Relaxed structures: amorphous Hf62Si19Mg13Al6 oxynitride with 25% N

A learned potential made each cell by melting and quenching, and DFT then relaxed it at 0 K.

A cell of the glass, with its volume free (Al2Hf24Mg5N16O48Si8), relaxed in r2SCAN+rVV10:
103
Lattice="10.748 0 0 0 10.748 0 0 0 10.748" pbc="T T T"
N 2.293 3.122 0.095
Mg 8.717 3.439 0.1
O 6.562 0.103 0.503
O 2.128 0.687 0.724
Si 3.905 6.846 0.712
N 5.363 7.859 0.709
Mg 1.887 4.993 0.767
Mg 3.144 9.725 0.829
N 7.393 5.705 0.873
N 2.496 7.826 0.894
O 6.749 2.904 1.042
Si 0.816 7.548 1.03
O 8.108 8.902 1.104
O 4.48 1.794 1.169
Si 2.851 2.089 1.276
Mg 5.559 4.578 1.291
N 0.358 6.006 1.541
Hf 9.496 10.413 1.723
N 3.658 5.539 1.865
Hf 7.116 7.399 1.921
O 9.26 3.429 2.001
O 10.703 8.567 2.159
Hf 5.604 0.269 2.277
O 7.918 0.738 2.473
O 3.649 10.454 2.717
O 0.292 0.406 2.767
Hf 9.818 5.201 2.818
N 2.391 2.495 2.872
Hf 7.587 2.818 2.974
O 5.818 4.006 3.264
O 5.86 6.881 3.491
N 8.738 6.92 3.487
O 6.191 9.551 3.467
Hf 2.022 0.508 3.631
Hf 3.947 6.22 3.642
Si 9.899 8.171 3.584
O 5.971 1.507 3.816
O 9.115 9.581 3.809
O 3.168 7.975 4.144
O 8.228 4.387 4.337
Hf 1.771 3.495 4.533
N 0.161 4.792 4.542
O 8.547 1.807 4.605
Hf 4.879 3.006 4.749
O 0.291 7.86 4.702
Hf 7.655 10.706 4.654
N 3.458 4.651 4.971
Hf 7.163 6.134 5.024
Hf 5.068 8.728 5.102
O 3.018 1.807 5.278
O 1.567 10.197 5.364
O 7.03 8.285 5.535
Al 2.006 8.383 5.52
O 0.57 2.193 5.614
Hf 9.549 3.29 5.626
O 4.986 6.777 5.751
O 5.724 10.559 5.809
N 5.951 4.544 6.007
Si 4.443 5.322 6.246
Hf 10.484 6.428 6.199
O 3.532 8.965 6.393
O 5.474 2.242 6.534
O 8.355 6.456 6.576
O 8.252 10.443 6.562
N 1.591 6.986 6.729
Hf 1.751 0.886 6.866
Si 5.311 0.741 7.071
N 8.308 2.798 7.115
O 10.393 4.631 7.16
Hf 7.85 8.44 7.432
O 3.787 0.505 7.518
O 9.954 8.211 7.496
N 3.726 5.368 7.71
Hf 6.618 3.609 7.762
O 10.568 0.765 8.006
Hf 8.548 1.052 8.141
Si 2.313 6.364 8.111
O 2.038 2.383 8.249
N 5.781 8.561 8.238
O 6.299 0.688 8.365
Hf 3.787 9.333 8.424
O 1.719 10.22 8.643
Mg 5.101 6.583 8.812
Al 10.609 4.53 8.923
O 6.683 5.289 8.912
O 3.102 7.565 8.908
Hf 10.517 9.41 9.014
O 8.421 9.848 9.032
O 4.999 3.053 9.077
Hf 3.126 3.875 9.131
N 1.509 5.308 9.195
O 7.811 7.488 9.459
O 7.699 2.317 9.567
O 9.155 5.129 9.708
O 10.41 2.965 9.789
Hf 0.988 1.515 9.887
Si 7.792 5.952 9.976
O 4.45 10.178 10.133
Hf 6.481 9.117 10.161
Hf 5.915 1.725 10.296
O 4.253 5.63 10.307
O 0.137 8.123 10.397
O 10.279 0.189 10.654

A cell of the glass, with its volume free (Al2Hf24Mg5N16O46Si7), relaxed in r2SCAN+rVV10:
100
Lattice="10.6661 0 0 0 10.6661 0 0 0 10.6661" pbc="T T T"
Hf 7.98 3.015 0.15
Hf 1.718 4.397 0.114
O 8.982 7.601 0.205
N 5.779 10.319 0.241
Hf 0.169 1.338 0.664
Si 4.201 6.073 0.757
O 8.087 4.875 0.955
O 6.292 2.172 1.103
O 3.44 4.738 1.294
O 3.628 9.196 1.345
O 9.789 10.382 1.347
O 1.55 2.831 1.41
O 0.85 7.988 1.386
N 0.412 5.258 1.601
Hf 6.02 8.792 1.741
N 9.393 2.627 1.844
O 4.87 6.835 1.994
Hf 9.279 8.432 2.008
Si 0.925 6.687 2.45
O 7.71 9.788 2.359
Si 10.086 4.108 2.498
O 3.667 1.072 2.597
O 7.544 7.308 2.57
Si 3.66 10.083 2.711
O 5.947 4.292 2.839
O 0.711 0.882 2.873
Hf 5.396 2.406 2.886
Hf 8.865 0.725 3.031
Mg 3.931 5.253 3.166
Hf 2.067 2.375 3.258
O 2.334 6.549 3.269
O 10.369 7.278 3.442
N 5.059 9.53 3.46
O 9.057 4.846 3.56
Hf 7.243 5.607 3.632
O 2.404 9.481 3.604
O 0.571 3.685 3.697
N 6.721 1.312 3.949
O 3.813 3.348 3.878
Mg 3.6 7.862 4.151
N 9.646 10.038 4.469
Hf 0.958 10.441 4.603
O 9.081 2.217 4.651
O 4.958 6.079 4.669
O 1.371 1.695 5.167
Mg 9.715 6.622 5.235
Si 7.536 2.1 5.284
Hf 5.681 10.48 5.289
Hf 10.551 3.26 5.611
N 6.806 3.576 5.634
N 7.698 6.25 5.603
O 6.969 8.885 5.588
O 3.859 0.596 5.664
Hf 4.791 4.151 5.855
O 4.351 8.571 5.85
O 2.745 4.116 6.052
O 0.081 5.216 6.091
Hf 5.915 7.161 6.157
Hf 8.595 9.676 6.263
N 7.635 0.803 6.369
O 1.568 9.57 6.391
Mg 2.744 2.097 6.65
O 10.018 8.026 6.813
Hf 7.692 4.776 7.24
Hf 3.512 9.885 7.242
O 4.583 2.753 7.294
O 0.932 2.886 7.303
O 9.159 3.34 7.272
Al 1.065 8.169 7.32
Hf 1.645 5.023 7.429
N 5.349 5.38 7.373
N 2.37 6.915 7.359
O 5.434 10.34 7.559
O 5.702 7.722 8.096
O 2.68 0.835 8.175
Mg 8.116 1.205 8.339
O 8.368 6.439 8.491
N 8.253 9.658 8.476
Hf 3.968 6.737 8.627
Al 10.491 3.076 8.68
Hf 5.08 3.648 8.956
O 3.12 4.701 8.997
Hf 9.404 8.087 8.974
O 3.537 8.841 9.049
O 0.718 8.485 9.058
Hf 6.265 9.377 9.134
N 7.148 4.209 9.197
O 0.396 4.762 9.156
O 6.55 1.784 9.382
Si 2.601 1.355 9.727
O 1.417 2.559 9.735
N 9.465 2.003 9.761
N 4.086 2.07 10.188
O 5.231 5.586 10.246
Hf 7.357 6.057 10.257
Si 5.524 1.24 10.564
O 3.011 6.823 10.572
O 6.386 7.849 10.568
Hf 2.133 8.881 10.649
N 1.805 0.193 10.663

A cell of the glass, with its volume free (Al3Hf23Mg5N15O47Si7), relaxed in r2SCAN+rVV10:
100
Lattice="10.7379 0 0 0 10.7379 0 0 0 10.7379" pbc="T T T"
O 3.788 10.697 0.005
O 3.588 7.191 0.11
Hf 0.057 10.117 0.136
O 6.384 6.962 0.219
Hf 8.021 5.602 0.27
Hf 1.571 7.307 0.432
N 6.751 1.478 0.743
N 9.222 3.895 0.767
O 7.448 9.47 0.863
O 1.539 0.264 1.448
Si 3.191 0.219 1.497
Hf 4.642 6.155 1.546
Si 7.396 0.11 1.71
Mg 2.552 3.224 1.748
O 0.221 8.568 1.726
Hf 5.784 3.196 1.849
O 3.888 1.682 1.942
O 9.055 6.355 1.884
O 6.703 5.068 2.036
O 8.864 0.324 2.37
N 4.122 4.345 2.413
N 2.542 6.856 2.355
N 1.028 4.362 2.466
Hf 9.751 4.359 2.646
Al 9.962 7.58 2.784
N 3.501 10.014 2.896
O 6.333 10.618 2.916
O 5.311 7.306 3.125
Si 1.722 5.686 3.321
Mg 1.222 10.125 3.26
O 8.924 2.767 3.634
N 5.98 2.611 3.703
O 0.153 6.378 3.833
Hf 7.056 6.602 3.835
Hf 3.377 8.135 3.796
Hf 4.849 0.697 3.86
Al 9.255 0.984 3.939
O 8.688 8.029 3.89
O 0.132 0.527 4.33
O 8.627 5.218 4.362
Hf 4.277 4.082 4.512
N 2.751 5.585 4.677
N 1.608 8.701 4.672
O 3.588 2.05 4.876
O 6.038 5.09 4.861
Hf 7.406 3.501 4.972
O 8.269 10.678 5.077
Al 10.027 5.862 5.375
O 6.989 7.394 5.698
O 5.354 0.09 5.767
Hf 8.562 8.841 5.826
O 3.877 8.261 5.893
O 8.587 2.116 5.995
Mg 0.49 10.618 6.124
N 0.293 4.602 6.207
Si 2.205 8.547 6.239
O 6.01 2.523 6.392
O 3.707 3.967 6.492
O 9.34 6.906 6.608
Hf 7.199 0.852 6.706
Hf 2.136 5.304 6.658
Hf 4.106 2.01 6.853
O 8.115 4.402 6.862
O 10.095 9.235 7.041
O 2.109 9.963 7.029
O 0.203 1.505 7.104
Hf 9.818 3.292 7.095
O 1.517 7.262 7.051
O 7.248 9.6 7.19
Hf 5.131 9.253 7.34
Hf 7.439 6.215 7.438
O 4.325 0.354 8.074
O 2.237 2.566 8.165
O 5.774 5.16 8.166
O 6.07 7.582 8.212
O 3.708 8.39 8.472
Si 0.774 1.829 8.597
Hf 10.403 7.742 8.599
O 7.26 1.455 8.668
N 2.912 5.236 8.651
Mg 2.62 9.984 9.006
N 4.585 2.801 9.131
N 10.319 2.984 9.07
Hf 4.376 6.637 9.103
Si 3.01 3.642 9.241
N 8.476 6.621 9.187
O 5.96 9.784 9.338
Si 5.627 4.104 9.371
O 1.153 0.58 9.508
O 9.339 9.017 9.736
N 1.174 8.705 9.809
Hf 5.468 0.858 9.859
Hf 7.344 8.475 9.908
O 7.09 3.934 10.035
O 0.344 6.173 10.14
Hf 8.508 2.323 10.239
Mg 0.324 4.248 10.535
O 9.452 0.746 10.611
O 2.159 3.445 10.606
O 4.847 4.926 10.565

A cell of the glass, with its volume free (Al2Hf24Mg5N16O46Si7), relaxed in r2SCAN+rVV10:
100
Lattice="10.6944 0 0 0 10.6944 0 0 0 10.6944" pbc="T T T"
Mg 8.954 9.08 0.025
Hf 3.482 5.565 0.214
N 0.113 10.502 0.175
Hf 4.527 10.503 0.205
O 8.069 0.139 0.442
Si 2.462 2.598 0.431
N 5.624 5.485 0.389
Hf 6.049 7.53 0.396
O 9.144 2.503 0.509
O 10.065 7.55 0.492
N 1.788 6.718 0.635
O 2.643 9.912 0.869
O 3.665 3.564 1.148
O 6.754 3.481 1.347
Hf 7.325 1.564 1.599
O 5.214 9.055 1.64
O 5.287 1.108 1.674
Mg 3.138 8.125 1.66
O 10.678 4.694 1.798
Hf 1.037 10.639 1.896
N 1.862 1.947 1.975
Hf 0.417 6.675 2.132
O 3.886 6.147 2.21
N 6.963 7.115 2.33
Hf 5.708 5.086 2.569
O 1.055 8.621 2.619
Hf 3.903 2.107 2.921
O 10.129 0.049 3.203
Hf 1.054 3.623 3.27
O 7.777 1.502 3.515
Hf 5.716 8.334 3.514
O 7.656 5.02 3.572
Si 8.012 6.619 3.578
O 5.236 3.39 3.709
N 9.654 7.066 3.682
O 3.589 8.484 3.755
N 1.333 5.748 3.985
O 10.144 2.973 4.108
O 6.712 9.947 4.075
O 2.701 3.098 4.294
O 5.111 6.196 4.274
O 4.428 0.746 4.356
Hf -0.001 9.089 4.356
Hf 9.471 1.162 4.788
Hf 3.129 6.668 4.828
Si 10.647 6.273 4.909
N 1.665 10.235 4.885
Mg 8.462 4.026 4.985
O 7.388 7.264 4.978
Hf 6.303 1.08 5.172
Hf 3.736 9.715 5.486
Mg 4.223 3.505 5.565
O 5.285 8.321 5.574
O 0.497 7.593 5.747
Mg 7.374 9.102 5.715
O 9.792 5.243 5.782
N 9.374 9.876 5.776
O 8.073 2.216 5.854
O 0.404 1.692 6.241
Si 1.474 0.439 6.286
N 3.846 5.385 6.318
Hf 5.881 6.305 6.26
O 2.96 8.06 6.442
O 7.109 4.734 6.473
O 5.503 2.374 6.609
O 3.04 0.776 6.714
N 6.131 10.474 6.752
N 1.198 4.491 7.259
Hf 10.214 8.739 7.472
O 1.058 10.163 7.532
Si 2.81 4.741 7.601
Al 0.398 2.893 7.664
Hf 7.571 3.167 7.714
Al 10.23 5.383 7.665
O 9.42 7.001 7.68
O 3.513 3.32 8.004
O 5.541 7.233 7.968
Hf 4.335 1.487 8.19
N 9.499 3.695 8.334
O 8.087 1.306 8.405
Hf 3.724 7.787 8.479
Hf 7.02 10.286 8.589
O 9.174 9.779 8.828
O 0.574 1.581 8.895
O 3.041 5.823 8.856
O 3.576 9.831 8.853
O 1.083 8.281 9.088
O 6.486 3.569 9.318
O 0.107 5.806 9.415
N 5.687 0.699 9.528
Hf 1.695 10.544 9.499
Hf 9.51 1.085 9.831
O 7.123 8.64 9.905
N 3.093 1.384 10.098
Si 0.639 7.139 10.166
O 1.477 3.708 10.476
Hf 10.061 4.224 10.539
N 4.13 7.67 10.462
O 8.277 5.124 10.622
Si 6.824 4.402 10.656

A cell of the glass, with its volume free (Al3Hf23Mg5N15O47Si7), relaxed in r2SCAN+rVV10:
100
Lattice="10.7152 0 0 0 10.7152 0 0 0 10.7152" pbc="T T T"
N 4.149 3.37 0.119
O 1.563 2.215 0.23
Al 7.048 5.016 0.241
N 4.652 8.752 0.16
O 8.501 6.02 0.298
O 6.209 1.279 0.441
O 0.303 7.223 0.604
O 10.197 3.583 0.778
O 5.835 6.337 0.943
Hf 3.197 9.825 0.997
O 8.741 1.436 1.078
N 2.005 4.684 1.281
Si 1.03 3.212 1.377
Mg 9.643 10.422 1.439
O 6.403 3.962 1.558
O 8.635 8.743 1.556
Hf 4.122 4.327 1.851
Hf 7.133 2.203 2.215
Hf 1.255 6.558 2.165
N 2.449 8.272 2.376
Si 5.978 6.751 2.519
O 2.874 0.35 2.627
O 0.876 2.695 2.943
O 5.605 8.292 2.935
O 7.522 6.455 3.048
Al 8.699 7.84 3.033
O 0.033 10.696 2.996
O 3.666 3.051 3.255
N 4.707 5.901 3.256
O 10.25 7.048 3.29
N 6.162 1.01 3.518
N 8.648 2.589 3.629
Mg 8.337 4.662 3.763
Hf 1.677 9.803 3.827
O 1.38 5.402 3.931
Hf 3.801 7.82 4.043
Mg 6.438 9.718 3.954
Hf 4.157 1.096 4.063
O 8.296 9.129 4.091
O 6.576 3.826 4.159
Hf 10.151 1.462 4.322
Hf 1.982 3.554 4.552
N 3.832 9.807 4.717
O 1.773 7.95 4.85
Hf 5.294 5.055 5.154
Hf 7.185 2.184 5.326
Hf 0.244 6.716 5.256
O 8.631 0.643 5.392
O 9.342 5.18 5.417
O 2.938 1.937 5.474
O 0.778 10.396 5.539
O 0.338 2.844 5.571
O 3.45 4.419 5.708
N 4.313 6.902 5.818
O 5.337 1.192 6.003
N 6.394 8.96 6.031
Hf 8.412 9.407 6.126
N 6.809 6.156 6.266
N 9.365 7.6 6.27
O 5.87 3.595 6.492
O 1.086 5.469 6.643
Si 8.494 6.158 6.593
Si 5.782 7.469 6.551
Hf 4.781 10.167 6.793
O 8.375 2.847 6.913
Al 1.526 9.89 7.058
Hf 4.031 2.748 7.194
Hf 10.216 3.95 7.184
Hf 2.894 6.281 7.279
O 1.784 8.151 7.564
O 3.038 10.576 7.613
O 8.688 10.307 7.909
N 8.8 5.218 7.963
O 4.986 7.713 7.991
O 3.705 4.63 8.114
Hf 6.971 3.846 8.195
O 0.565 10.696 8.306
O 5.803 10.414 8.426
O 2.558 2.455 8.475
N 5.53 2.425 8.702
Si 9.794 0.116 8.921
O 0.496 4.199 8.941
O 10.203 7.339 9.035
Mg 2.142 0.809 9.408
O 9.704 1.709 9.367
O 6.204 5.348 9.405
N 2.832 6.466 9.554
Hf 1.315 7.889 9.591
Hf 2.474 4.079 9.733
Mg 9.873 5.381 9.735
O 7.068 8.331 9.811
Hf 4.918 7.004 9.855
O 8.016 3.524 10.144
Si 4.961 2.022 10.239
Hf 6.067 10.032 10.23
O 9.677 9.931 10.27
O 3.979 0.652 10.408
Hf 8.877 7.918 10.443
O 1.77 9.678 10.418
Si 9.208 2.535 10.678

A cell of the glass, with its volume free (Al2Hf24Mg5N16O48Si8), relaxed in r2SCAN+rVV10:
103
Lattice="10.8599 0 0 0 10.8599 0 0 0 10.8599" pbc="T T T"
O 9.033 8.006 0.725
O 5.025 3.17 1.019
Hf 0.978 5.575 1.119
O 6.209 6.845 1.145
O 0.891 1.463 1.187
N 7.718 10.854 1.211
O 4.172 0.626 1.406
O 7.481 4.01 1.388
O 4.082 8.914 1.363
Si 9.129 3.514 1.463
O 2.22 4.283 1.938
O 10.627 9.654 1.875
Hf 2.65 2.297 1.999
N 10.228 4.673 1.994
Si 6.159 3.366 2.162
O 1.255 7.044 2.431
Hf 8.604 9.106 2.429
Si 3.71 10.252 2.383
N 9.26 2.185 2.471
Si 7.923 1.075 2.55
Hf 5.326 7.777 2.591
Hf 10.766 0.701 2.842
N 2.156 10.434 2.892
N 6.543 1.931 2.981
O 7.063 8.181 3.401
O 1.114 2.214 3.541
O 5.6 4.197 3.466
O 4.289 6.492 3.645
Hf 0.875 8.842 3.595
O 4.812 9.81 3.609
N 8.653 10.848 3.617
O 3.746 1.876 3.762
Hf 0.143 3.98 3.856
Mg 2.275 6.194 3.923
O 9.687 8.343 3.979
O 2.145 4.293 4.587
Mg 2.162 0.727 4.704
Hf 5.46 2.324 4.678
O 2.34 8.001 4.662
N 0.262 10.562 4.686
O 0.395 5.858 4.773
Mg 8.05 7.616 5.011
Hf 5.062 5.342 5.108
O 9.849 3.554 5.34
Al 4.882 10.108 5.426
Hf 9.236 10.585 5.511
O 6.634 6.277 5.722
O 7.905 1.372 5.932
O 4.164 3.659 5.866
O 9.107 6.321 5.911
O 3.165 10.289 5.906
Si 2.523 3.628 6.009
O 5.302 0.895 6.141
O 6.544 3.652 6.067
Si 10.703 6.25 6.235
O 8.092 9.142 6.269
N 2.1 2.036 6.369
Al 9.157 2.464 6.448
O 3.915 6.386 6.475
Hf 3.011 8.313 6.473
N 5.132 8.79 6.68
O 1.001 7.309 6.842
O 10.278 1.117 6.851
Hf 7.72 5.172 7.056
O 2.048 4.546 7.295
Si 0.93 1.435 7.419
Mg 3.578 0.709 7.466
Hf 6.593 2.054 7.653
N 10.379 5.558 7.833
Hf 6.83 9.028 7.844
N 8.434 3.253 7.946
O 1.697 0.181 8.165
O 7.202 0.212 8.189
N 7.797 7.133 8.197
Hf 4.821 6.389 8.362
O 4.448 2.373 8.474
O 2.887 7.945 8.538
O 6.191 4.932 8.579
N 0.699 2.461 8.774
Hf 1.426 6.445 8.768
Si 9.331 6.642 8.752
Hf 2.651 3.523 9.055
O 10.4 7.844 9.074
Hf 10.07 3.903 9.195
O 3.355 5.453 9.335
O 4.383 10.685 9.437
N 5.429 7.881 9.563
O 6.712 2.042 9.84
O 7.661 9.27 9.812
O 1.028 4.733 10.006
N 8.811 5.586 10.011
Hf 8.148 0.304 10.14
Mg 7.311 3.984 10.117
Hf 3.744 8.98 10.125
O 10.162 10.726 10.127
Hf 1.196 0.868 10.179
Hf 4.757 1.574 10.507
Hf 7.384 7.326 10.466
N 2.82 2.229 10.618
O 1.816 9.814 10.583
O 9.186 2.943 10.75
O 1.328 7.213 10.67
Hf 10.855 8.841 10.827
